Relaxed structures from a DFT study of a Si dangling bond (backed by two O and one Si) near the interface of SiO2 on Si(111)

They can include metastable forms and reference structures, such as a clean host or a free molecule. Learned potentials proposed many of the starting structures, and made any amorphous part.

A reaction's end (H7O85Si182, charge +1), relaxed in r2SCAN:
274
Lattice="11.5491 0 0 0 13.3358 0 -0.2515 0.7446 30.4363" pbc="T T T"
Si 7.619 0.197 0.647
Si 9.544 3.628 0.553
Si 11.441 0.288 0.698
Si 1.953 3.45 0.734
Si 0.034 6.907 0.729
Si 3.759 6.938 0.744
Si 1.855 10.276 0.713
Si 5.612 10.34 0.686
Si 9.591 10.261 0.662
Si 3.779 0.387 0.774
Si 5.673 3.598 0.805
Si 7.616 6.858 0.832
Si 7.593 9.17 1.341
Si 7.648 2.462 1.379
Si 11.456 2.511 1.44
Si 1.85 12.519 1.431
Si 1.897 5.718 1.476
Si 9.61 5.811 1.47
Si 11.494 9.14 1.484
Si 3.757 9.159 1.516
Si 5.675 12.527 1.501
Si 9.547 12.47 1.476
Si 5.664 5.815 1.571
Si 3.82 2.5 1.741
Si 7.619 9.156 3.746
Si 7.647 2.468 3.774
Si 11.471 2.492 3.817
Si 1.874 5.771 3.842
Si 9.586 5.802 3.828
Si 11.479 9.14 3.836
Si 1.849 12.494 3.807
Si 9.55 12.475 3.83
Si 5.688 5.817 3.904
Si 3.777 9.152 3.862
Si 5.692 12.497 3.855
Si 3.793 2.485 4.032
Si 9.554 1.365 4.607
Si 7.643 4.693 4.591
Si 11.488 4.694 4.641
Si 1.852 8.012 4.606
Si 9.535 8.039 4.587
Si 5.714 8.054 4.625
Si 3.762 11.381 4.631
Si 7.62 11.36 4.598
Si 11.479 11.37 4.608
Si 1.826 1.359 4.652
Si 5.744 1.365 4.667
Si 3.779 4.716 4.719
Si 1.836 1.351 7.009
Si 5.73 1.357 7.012
Si 9.553 1.362 6.972
Si 3.783 4.707 7.047
Si 7.643 4.698 6.954
Si 11.486 4.696 6.99
Si 1.857 8.02 6.963
Si 5.715 8.045 6.984
Si 9.546 8.033 6.962
Si 3.772 11.371 6.993
Si 7.631 11.355 6.963
Si 11.476 11.365 6.968
Si 7.641 0.233 7.773
Si 11.458 0.24 7.787
Si 3.781 0.257 7.784
Si 1.849 3.579 7.781
Si 5.727 3.589 7.762
Si 9.554 3.586 7.752
Si 3.784 6.936 7.777
Si 7.628 6.918 7.768
Si 11.477 6.924 7.755
Si 1.84 10.241 7.751
Si 5.705 10.263 7.771
Si 9.553 10.252 7.762
Si 1.854 3.577 10.127
Si 5.735 3.585 10.107
Si 9.556 3.589 10.103
Si -0.059 6.92 10.116
Si 3.786 6.922 10.126
Si 7.629 6.919 10.137
Si 1.836 10.231 10.107
Si 5.711 10.257 10.13
Si 9.558 10.253 10.13
Si 7.631 13.566 10.127
Si 11.457 13.572 10.148
Si 3.782 0.253 10.152
Si -0.086 2.474 10.894
Si 3.803 2.503 10.889
Si 7.649 2.454 10.889
Si 1.865 5.797 10.905
Si 5.697 5.794 10.915
Si 9.567 5.814 10.891
Si -0.086 9.126 10.941
Si 3.772 9.147 10.884
Si 7.638 9.147 10.921
Si 1.843 12.447 10.887
Si 5.706 12.468 10.943
Si 9.53 12.464 10.957
Si 7.665 2.447 13.238
Si -0.079 2.473 13.241
Si 3.819 2.527 13.236
Si 9.584 5.814 13.242
Si 3.772 9.143 13.226
Si 1.835 12.429 13.235
Si 1.882 5.784 13.266
Si 5.692 5.778 13.277
Si -0.098 9.114 13.319
Si 7.644 9.149 13.286
Si 5.701 12.465 13.314
Si 9.505 12.472 13.33
Si 1.889 1.356 13.848
Si 7.665 4.678 13.949
Si 5.715 1.387 14.018
Si -0.053 4.691 14.043
Si 1.871 8.004 14.018
Si 5.699 8.024 13.959
Si 9.573 1.37 14.117
Si 9.516 7.994 14.143
Si 3.759 11.339 14.06
Si 11.429 11.355 14.058
Si 3.773 4.711 14.193
Si 7.595 11.337 14.186
Si 1.93 1.33 16.131
Si 7.692 4.64 16.267
Si 5.706 8.029 16.278
Si 5.711 1.396 16.356
Si -0.017 4.694 16.404
Si 1.921 8.007 16.363
Si 3.733 11.327 16.424
Si 11.369 11.348 16.413
Si 9.605 1.389 16.51
Si 3.777 4.717 16.649
Si 9.464 7.939 16.551
Si 7.562 11.322 16.606
Si -0.017 6.949 17.148
Si 1.74 10.221 17.061
Si 0.066 13.602 17.062
Si 3.798 13.579 17.054
Si 1.821 3.43 17.172
Si 5.801 3.615 17.174
Si 7.443 6.764 17.19
Si 7.602 13.631 17.16
Si 9.609 3.654 17.255
Si 3.868 7.039 17.327
Si 5.582 10.148 17.277
Si 9.497 10.156 17.327
H 3.761 13.642 18.534
O 0.539 13.745 18.648
O 1.526 2.963 18.749
O 6.887 6.446 18.743
O 1.459 10.05 18.693
O 7.39 0.508 18.785
O 6.139 3.839 18.788
O 9.711 3.866 18.906
O 4.1 7.467 18.945
O 5.316 9.84 18.906
O 9.579 9.941 18.985
Si 0.154 6.682 19.452
Si 1.172 1.597 19.552
Si 6.54 5.14 19.674
H 1.159 5.688 19.899
Si 4.589 8.739 19.863
O 10.234 6.245 20.022
O 7.92 11.635 20.081
Si 8 13.245 20.136
Si 9.495 4.782 20.231
Si 1.674 9.583 20.181
O 2.491 1.028 20.29
O 9.54 13.689 20.291
O 0.804 8.073 20.398
Si 8.883 10.375 20.381
O 7.909 4.881 20.501
O 3.204 9.297 20.532
O 0.068 1.896 20.689
O 5.277 5.337 20.688
O 7.999 9.215 21.068
O 5.541 8.478 21.162
O 1.077 10.633 21.213
H 1.071 7.697 21.345
Si 10.587 0.872 21.398
O 7.206 13.81 21.388
O 4.754 1.401 21.503
O 10.025 10.745 21.451
O 10.162 4.182 21.554
Si 3.158 1.46 21.686
Si -0.145 11.313 22.033
O -0.153 12.92 21.957
O 2.681 2.973 22.061
Si 6.724 9.161 22.071
Si 5.152 5.514 22.292
Si 6.026 0.906 22.36
O 9.863 1.751 22.558
O 6.326 10.639 22.599
O 6.598 6.104 22.674
O 3.887 6.477 22.714
O 1.388 7.293 22.708
Si 10.364 3.273 22.868
O 2.67 13.809 22.881
O 0.356 3.161 23.247
O 5.022 4.152 23.157
O 6.579 2.073 23.31
H 0.817 7.821 23.288
O 5.592 13.012 23.283
Si 1.917 3.377 23.438
O 7.101 8.405 23.469
O 0.031 10.826 23.545
Si 2.529 6.438 23.595
O 2.134 4.913 23.807
Si 6.063 11.6 23.874
Si 7.012 6.885 24.016
O 9.672 3.974 24.13
Si 5.963 3.285 24.157
Si 2.319 0.781 24.445
O 2.42 2.391 24.621
O 8.422 6.317 24.605
O 0.803 13.673 24.737
O 7.199 4.078 24.792
O 4.842 11.091 24.793
O 7.362 11.781 24.836
H 9.917 13.1 24.834
O 2.328 10.947 24.926
Si 0.76 10.606 24.962
Si 8.631 4.756 25.062
O 5.779 6.611 25.054
O 2.412 7.104 25.062
O 0.671 9.018 25.24
O 5.051 2.797 25.391
O 3.359 13.311 25.384
Si 3.579 11.715 25.587
Si 11.137 13.087 25.639
O 0.037 11.563 26.038
Si 1.509 7.945 26.123
Si 7.559 12.005 26.435
O 9.082 4.665 26.608
Si 5.737 6.261 26.647
O 7.527 13.573 26.816
O 8.962 11.326 26.882
Si 5.091 3.233 26.951
O 5.792 4.696 27.029
O 0.361 7.155 26.957
O 10.919 13.967 26.961
O 7.06 7.014 27.14
O 2.507 8.621 27.193
O 6.383 11.279 27.242
O 3.781 11.456 27.172
O 4.377 6.806 27.292
O 3.621 3.31 27.585
O 5.911 2.121 27.772
O 8.473 2.435 27.813
O 10.93 3.163 27.786
O 10.644 9.389 27.76
O 1.554 1.765 27.898
Si 9.418 3.727 27.891
Si 7.311 1.352 27.968
Si -0.046 1.668 28.042
Si 3.794 8.103 28.039
O 4.931 9.24 28.023
Si 5.044 10.85 27.997
O 9.483 7.062 28.084
Si 10.916 7.806 28.074
Si 9.32 10.287 28.07
O 8.079 9.247 28.209
Si 7.981 7.636 28.279
Si 2.675 2.621 28.69
O 9.231 4.459 29.326
O 9.48 11.104 29.45
O 7.347 14.037 29.443
O 11.079 1.099 29.49
O 0.027 7.64 29.528
O 3.388 7.71 29.535
O 5.092 11.37 29.513
O 3.501 1.561 29.605
O 1.968 3.799 29.572
O 7.278 7.239 29.66
H 1.62 10.973 29.656
H 5.255 4.364 29.76

A reaction's end (H7O85Si182, charge +1), relaxed in r2SCAN:
274
Lattice="11.5491 0 0 0 13.3358 0 -0.2515 0.7446 30.4363" pbc="T T T"
Si 7.614 0.195 0.637
Si 9.538 3.619 0.555
Si 11.437 0.278 0.68
Si 1.958 3.446 0.72
Si 0.027 6.891 0.722
Si 3.748 6.927 0.723
Si 1.852 10.27 0.704
Si 5.606 10.325 0.683
Si 9.586 10.255 0.661
Si 3.781 0.384 0.762
Si 5.672 3.593 0.802
Si 7.61 6.846 0.836
Si 7.589 9.16 1.337
Si 7.643 2.456 1.383
Si 11.459 2.504 1.423
Si 1.849 12.516 1.417
Si 1.894 5.71 1.474
Si 9.605 5.802 1.473
Si 3.749 9.147 1.508
Si 11.491 9.13 1.472
Si 5.673 12.518 1.489
Si 9.542 12.466 1.467
Si 5.653 5.81 1.567
Si 3.818 2.494 1.736
Si 7.617 9.153 3.741
Si 7.645 2.467 3.775
Si 11.473 2.49 3.804
Si 1.873 5.769 3.839
Si 9.585 5.799 3.829
Si 11.478 9.137 3.826
Si 1.849 12.494 3.795
Si 5.691 12.495 3.845
Si 9.549 12.475 3.822
Si 5.682 5.816 3.9
Si 3.773 9.147 3.854
Si 3.792 2.482 4.027
Si 1.825 1.359 4.647
Si 9.555 1.365 4.598
Si 7.639 4.693 4.589
Si 11.488 4.69 4.637
Si 1.849 8.011 4.601
Si 9.535 8.038 4.584
Si 5.711 8.054 4.619
Si 3.761 11.379 4.62
Si 7.62 11.359 4.592
Si 11.478 11.368 4.597
Si 5.742 1.362 4.664
Si 3.777 4.714 4.717
Si 1.836 1.356 7.008
Si 5.73 1.359 7.009
Si 9.556 1.365 6.963
Si 3.783 4.709 7.045
Si 7.642 4.703 6.952
Si 11.488 4.698 6.987
Si 1.857 8.024 6.958
Si 5.715 8.049 6.978
Si 9.548 8.038 6.959
Si 3.772 11.375 6.983
Si 7.632 11.358 6.957
Si 11.477 11.369 6.959
Si 9.555 3.589 7.746
Si 1.841 10.246 7.744
Si 7.645 0.237 7.766
Si 11.458 0.243 7.782
Si 3.781 0.26 7.782
Si 1.85 3.584 7.785
Si 5.728 3.591 7.761
Si 3.784 6.939 7.771
Si 7.628 6.924 7.763
Si 11.479 6.929 7.751
Si 5.704 10.268 7.765
Si 9.556 10.258 7.759
Si 1.857 3.589 10.134
Si 5.738 3.592 10.107
Si 9.559 3.594 10.097
Si -0.054 6.932 10.113
Si 3.789 6.93 10.119
Si 7.631 6.93 10.132
Si 1.839 10.242 10.101
Si 5.71 10.268 10.126
Si 9.562 10.265 10.129
Si 7.639 13.574 10.12
Si 11.457 13.579 10.144
Si 3.785 0.261 10.151
Si -0.084 2.48 10.892
Si 3.806 2.51 10.891
Si 7.653 2.46 10.887
Si 1.87 5.814 10.91
Si 5.699 5.803 10.91
Si 9.57 5.821 10.876
Si -0.08 9.139 10.939
Si 3.772 9.153 10.88
Si 7.638 9.161 10.914
Si 1.843 12.457 10.886
Si 5.714 12.48 10.937
Si 9.533 12.475 10.966
Si -0.074 2.479 13.239
Si 3.825 2.536 13.239
Si 7.671 2.455 13.237
Si 9.588 5.823 13.223
Si 3.774 9.156 13.223
Si 1.838 12.442 13.234
Si 1.893 5.814 13.276
Si 5.697 5.794 13.272
Si -0.087 9.137 13.319
Si 7.64 9.173 13.28
Si 5.717 12.482 13.307
Si 9.509 12.485 13.344
Si 1.895 1.368 13.854
Si 7.671 4.689 13.936
Si 5.724 1.399 14.027
Si -0.044 4.705 14.019
Si 5.703 8.04 13.957
Si 3.774 11.359 14.034
Si 9.577 1.386 14.132
Si 1.875 8.034 14.052
Si 9.519 8.008 14.1
Si -0.114 11.372 14.078
Si 3.781 4.722 14.188
Si 7.598 11.354 14.209
Si 1.935 1.334 16.139
Si 7.697 4.654 16.251
Si 5.701 8.048 16.276
Si 5.721 1.408 16.37
Si -0.011 4.669 16.374
Si 1.929 8.064 16.416
Si 3.755 11.351 16.383
Si 11.377 11.367 16.44
Si 9.607 1.404 16.531
Si 9.447 7.958 16.494
Si 3.787 4.728 16.639
Si 7.557 11.333 16.644
Si -0.027 6.931 17.056
Si 1.776 10.3 17.109
Si 0.071 13.625 17.092
Si 3.808 13.586 17.055
Si 1.838 3.438 17.167
Si 5.813 3.631 17.172
Si 7.445 6.778 17.166
Si 7.607 13.649 17.202
Si 9.612 3.678 17.25
Si 3.874 7.04 17.33
Si 5.562 10.157 17.3
Si 9.501 10.154 17.327
H 3.763 13.618 18.535
O 0.549 0.463 18.673
O 6.945 6.466 18.733
O 1.638 10.324 18.749
O 7.408 0.554 18.826
O 1.528 3.014 18.753
O 6.172 3.866 18.779
O 9.768 3.963 18.889
O 4.142 7.428 18.94
O 5.231 9.85 18.913
O 9.586 9.838 18.975
Si -0.147 7.139 19.351
Si 1.204 1.643 19.572
Si 6.572 5.168 19.665
H 1.369 5.53 19.763
Si 4.545 8.718 19.878
O 8.051 11.667 19.995
O 10.232 6.331 20.081
O 0.59 8.312 20.143
Si 9.521 4.823 20.238
Si 1.637 9.62 20.183
Si 8.037 13.272 20.164
O 2.547 1.105 20.283
O 9.527 0.506 20.37
H 1.434 5.863 20.443
Si 8.924 10.365 20.368
O 7.939 4.9 20.498
O 3.133 9.169 20.546
O 0.132 1.937 20.738
O 5.317 5.378 20.671
O 7.987 9.255 21.066
O 5.535 8.493 21.157
O 1.13 10.679 21.265
O 10.076 10.724 21.419
O 7.189 13.671 21.443
Si 10.634 0.934 21.458
O 4.787 1.373 21.542
O 10.216 4.229 21.539
Si 3.19 1.46 21.716
O -0.167 12.931 21.958
Si 6.709 9.185 22.067
Si -0.124 11.321 22.052
O 2.753 2.96 22.16
Si 5.207 5.521 22.284
Si 6.039 0.856 22.411
O 1.391 6.686 22.54
O 6.302 10.664 22.582
O 10.023 1.84 22.662
O 6.647 6.133 22.666
O 3.939 6.442 22.738
Si 10.476 3.391 22.898
H 0.551 6.974 22.906
O 2.658 13.767 22.856
O 5.149 4.112 23.069
O 6.65 2.02 23.332
O 0.47 3.453 23.27
O 5.554 13.005 23.365
O 7.089 8.439 23.472
Si 2.035 3.379 23.561
Si 2.568 6.312 23.612
O -0.02 10.86 23.576
Si 6.032 11.571 23.898
Si 7.015 6.917 24.02
Si 6.029 3.268 24.128
O 9.736 4.094 24.127
O 2.518 4.79 24.123
Si 2.278 0.686 24.422
O 8.416 6.362 24.639
O 2.374 2.274 24.685
O 0.748 13.601 24.666
O 7.255 4.066 24.779
O 4.815 11.017 24.796
O 7.339 11.735 24.849
O 2.291 10.857 24.937
H 9.861 13.069 24.862
O 5.778 6.614 25.043
O 2.34 7.171 24.966
Si 0.706 10.586 24.987
Si 8.654 4.798 25.072
O 5.065 2.814 25.339
O 0.547 9.026 25.309
O 3.305 13.216 25.369
Si 3.542 11.628 25.587
Si 11.103 13.069 25.631
Si 1.455 7.939 26.085
O 0.023 11.567 26.073
Si 7.546 11.971 26.445
O 9.091 4.675 26.619
Si 5.721 6.253 26.632
O 7.532 13.541 26.819
O 10.925 0.664 26.924
Si 5.094 3.227 26.907
O 0.342 7.115 26.95
O 8.947 11.289 26.887
O 5.798 4.687 27.003
O 7.029 7.018 27.149
O 2.475 8.587 27.164
O 3.756 11.403 27.175
O 4.346 6.774 27.265
O 6.364 11.254 27.251
O 3.627 3.293 27.553
O 5.914 2.109 27.721
O 8.478 2.425 27.787
O 10.932 3.17 27.807
O 10.633 9.361 27.79
Si 7.312 1.345 27.947
O 1.555 1.763 27.907
Si 9.415 3.722 27.892
Si -0.045 1.67 28.034
Si 3.758 8.071 28.011
O 4.908 9.199 28.014
Si 5.025 10.809 27.996
O 9.463 7.041 28.081
Si 10.905 7.771 28.068
Si 9.312 10.263 28.083
O 8.066 9.231 28.24
Si 7.965 7.619 28.286
Si 2.688 2.622 28.674
O 9.206 4.443 29.331
O 7.336 14.054 29.433
O 11.07 1.076 29.472
O 0.015 7.592 29.524
O 3.362 7.684 29.516
O 9.471 11.102 29.451
O 5.074 11.334 29.511
O 3.517 1.567 29.596
O 1.994 3.807 29.56
H 1.619 10.967 29.648
O 7.27 7.21 29.669
H 5.257 4.356 29.756

A reaction's end (H7O85Si182, charge +1), relaxed in HSE06:
274
Lattice="11.5491 0 0 0 13.3358 0 -0.2515 0.7446 30.4363" pbc="T T T"
Si 9.542 3.622 0.564
Si 7.61 0.211 0.659
Si 11.443 0.287 0.701
Si 0.024 6.906 0.739
Si 3.752 6.935 0.74
Si 1.849 10.283 0.733
Si 5.6 10.338 0.692
Si 9.585 10.264 0.678
Si 3.778 0.397 0.793
Si 1.956 3.459 0.753
Si 5.674 3.603 0.835
Si 7.613 6.859 0.854
Si 7.646 2.469 1.407
Si 11.458 2.511 1.446
Si 7.585 9.174 1.354
Si 1.849 12.526 1.447
Si 1.892 5.725 1.488
Si 9.606 5.807 1.484
Si 11.489 9.142 1.495
Si 3.748 9.157 1.522
Si 5.671 12.528 1.506
Si 9.541 12.477 1.476
Si 5.657 5.822 1.586
Si 3.819 2.506 1.763
Si 7.645 2.477 3.793
Si 11.47 2.498 3.822
Si 9.584 5.806 3.839
Si 11.475 9.147 3.843
Si 7.614 9.165 3.753
Si 1.847 12.504 3.817
Si 9.547 12.486 3.83
Si 1.87 5.781 3.851
Si 5.683 5.827 3.916
Si 3.772 9.156 3.866
Si 5.689 12.502 3.859
Si 3.789 2.493 4.05
Si 9.554 1.373 4.613
Si 7.639 4.703 4.6
Si 11.487 4.7 4.646
Si 1.848 8.021 4.612
Si 9.531 8.046 4.591
Si 5.71 8.065 4.63
Si 3.759 11.387 4.633
Si 7.619 11.369 4.601
Si 11.475 11.378 4.609
Si 1.822 1.368 4.662
Si 5.741 1.37 4.674
Si 3.775 4.726 4.727
Si 1.831 1.364 7.016
Si 5.727 1.366 7.016
Si 9.553 1.373 6.973
Si 7.64 4.711 6.958
Si 11.485 4.708 6.993
Si 1.853 8.034 6.966
Si 9.543 8.045 6.961
Si 5.712 8.059 6.985
Si 3.769 11.382 6.992
Si 7.629 11.367 6.963
Si 11.472 11.377 6.966
Si 3.779 4.719 7.051
Si 7.642 0.244 7.77
Si 11.455 0.249 7.786
Si 3.777 0.268 7.783
Si 1.847 3.593 7.785
Si 5.724 3.6 7.76
Si 9.552 3.598 7.75
Si 3.782 6.949 7.773
Si 7.625 6.932 7.765
Si 11.474 6.938 7.752
Si 1.837 10.256 7.75
Si 5.702 10.277 7.769
Si 9.551 10.264 7.76
Si 11.452 0.248 10.142
Si 3.78 0.267 10.148
Si 1.853 3.597 10.13
Si 5.734 3.6 10.102
Si 9.554 3.604 10.098
Si -0.061 6.94 10.11
Si 3.784 6.939 10.117
Si 7.626 6.938 10.129
Si 1.832 10.25 10.105
Si 5.706 10.274 10.125
Si 9.556 10.269 10.125
Si 7.633 13.58 10.119
Si -0.086 2.484 10.881
Si 3.802 2.516 10.88
Si 7.648 2.468 10.879
Si 1.863 5.821 10.899
Si 5.695 5.811 10.902
Si 9.564 5.831 10.877
Si -0.088 9.145 10.938
Si 3.767 9.162 10.875
Si 7.633 9.167 10.911
Si 1.839 12.467 10.886
Si 5.708 12.487 10.931
Si 9.527 12.478 10.956
Si -0.082 2.486 13.223
Si 3.826 2.544 13.226
Si 7.664 2.465 13.224
Si 9.577 5.841 13.223
Si 3.764 9.159 13.213
Si 1.832 12.45 13.234
Si 1.878 5.825 13.258
Si 5.699 5.805 13.26
Si -0.1 9.135 13.314
Si 7.639 9.172 13.271
Si 5.707 12.486 13.295
Si 9.502 12.485 13.327
Si 1.892 1.385 13.841
Si 7.666 4.695 13.931
Si 5.696 8.05 13.944
Si 5.721 1.402 14.014
Si -0.056 4.708 13.994
Si 1.866 8.04 14.042
Si 3.767 11.36 14.025
Si 9.57 1.386 14.101
Si 9.509 8.019 14.126
Si 11.428 11.373 14.06
Si 3.772 4.735 14.15
Si 7.588 11.356 14.184
Si 1.938 1.32 16.134
Si 7.691 4.665 16.246
Si -0.056 4.729 16.343
Si 5.695 8.047 16.26
Si 5.722 1.411 16.355
Si 1.878 8.042 16.394
Si 3.734 11.335 16.37
Si 11.367 11.351 16.416
Si 9.591 1.409 16.489
Si 9.462 7.952 16.521
Si 3.809 4.765 16.595
Si 7.542 11.33 16.604
Si 1.833 3.496 16.997
Si 0.047 13.617 17.021
Si 3.819 13.573 17.035
Si 1.758 10.273 17.1
Si 5.806 3.633 17.155
Si 9.605 3.67 17.235
Si 7.44 6.79 17.165
Si -0.047 6.939 17.155
Si 7.607 13.637 17.173
Si 3.85 7.075 17.306
Si 5.554 10.155 17.28
Si 9.48 10.167 17.316
H 3.77 13.612 18.513
O 0.559 0.476 18.606
O 6.906 6.459 18.714
O 1.622 10.287 18.73
O 7.439 0.537 18.795
O 1.492 3.048 18.796
O 6.112 3.876 18.765
O 9.764 3.904 18.873
O 4.129 7.448 18.911
O 5.244 9.848 18.889
O 9.546 9.957 18.962
H 1.406 3.82 19.384
Si 0.143 6.81 19.479
Si 1.186 1.532 19.605
Si 6.548 5.167 19.654
H 1.165 5.764 19.828
Si 4.54 8.73 19.859
O 10.248 6.261 20.045
O 0.638 8.232 20.111
O 7.976 11.682 20.088
Si 9.513 4.809 20.209
Si 1.613 9.542 20.153
Si 8.026 13.286 20.162
O 2.575 1.101 20.253
O 7.924 4.88 20.449
Si 8.89 10.383 20.377
O 9.541 13.796 20.359
O 3.143 9.2 20.521
O 0.134 1.875 20.745
O 5.307 5.367 20.683
O 7.974 9.241 21.041
O 5.528 8.492 21.138
O 1.088 10.617 21.224
O 10.033 10.722 21.444
O 7.202 13.815 21.407
Si 10.617 0.874 21.476
O 10.147 4.134 21.511
O 4.778 1.4 21.555
Si 3.189 1.465 21.714
O -0.154 12.884 21.944
Si -0.133 11.268 22.036
O 2.699 2.961 22.105
Si 6.71 9.158 22.053
Si 5.194 5.507 22.296
Si 6.041 0.879 22.41
O 1.387 6.796 22.586
O 6.314 10.623 22.608
O 10.013 1.78 22.67
O 6.641 6.091 22.681
O 3.94 6.434 22.765
O 2.639 13.77 22.831
Si 10.429 3.348 22.884
H 0.613 7.218 22.96
O 5.123 4.096 23.079
O 0.427 3.421 23.231
O 5.58 12.972 23.293
O 6.605 2.005 23.396
O 7.11 8.399 23.442
Si 1.989 3.383 23.518
Si 2.552 6.336 23.618
O 0 10.826 23.562
Si 6.043 11.56 23.892
Si 7.029 6.891 24.016
O 9.698 4.035 24.122
O 2.451 4.797 24.064
Si 5.997 3.275 24.161
Si 2.269 0.691 24.403
O 2.362 2.283 24.632
O 8.427 6.332 24.634
O 0.75 13.597 24.668
O 7.232 4.063 24.802
O 4.817 11.04 24.794
O 2.296 10.871 24.945
O 7.331 11.755 24.863
H 9.864 13.093 24.891
O 2.357 7.136 25.015
Si 0.718 10.573 24.977
Si 8.647 4.771 25.076
O 5.803 6.622 25.057
O 0.58 9.013 25.304
O 3.311 13.234 25.337
O 5.029 2.857 25.378
Si 3.546 11.65 25.582
Si 11.116 13.062 25.643
Si 1.462 7.926 26.106
O 0.018 11.55 26.052
Si 7.534 11.979 26.46
O 9.1 4.653 26.618
Si 5.734 6.276 26.646
O 7.51 13.543 26.848
Si 5.092 3.26 26.944
O 8.935 11.303 26.908
O 5.801 4.714 27.034
O 0.334 7.126 26.97
O 10.976 13.973 26.952
O 7.038 7.037 27.167
O 2.466 8.58 27.192
O 3.759 11.444 27.172
O 4.362 6.803 27.273
O 6.356 11.254 27.258
O 3.638 3.329 27.61
O 5.921 2.135 27.734
O 8.486 2.414 27.795
O 10.936 3.153 27.804
O 10.624 9.372 27.794
O 1.574 1.787 27.926
Si 9.424 3.708 27.898
Si 7.305 1.355 27.966
Si 3.757 8.081 28.03
O 4.881 9.23 28.029
Si 5.012 10.834 28.005
Si -0.021 1.666 28.051
O 9.463 7.053 28.102
Si 10.9 7.788 28.084
Si 9.309 10.274 28.097
Si 7.969 7.634 28.305
O 8.068 9.242 28.257
Si 2.692 2.644 28.712
O 9.223 4.422 29.34
O 7.324 0.749 29.457
O 11.102 1.087 29.494
O 0.003 7.622 29.543
O 3.382 7.685 29.535
O 9.474 11.099 29.469
O 5.07 11.352 29.521
O 3.509 1.584 29.633
O 1.987 3.819 29.596
O 7.278 7.231 29.689
H 1.611 10.99 29.678
H 5.264 4.364 29.792
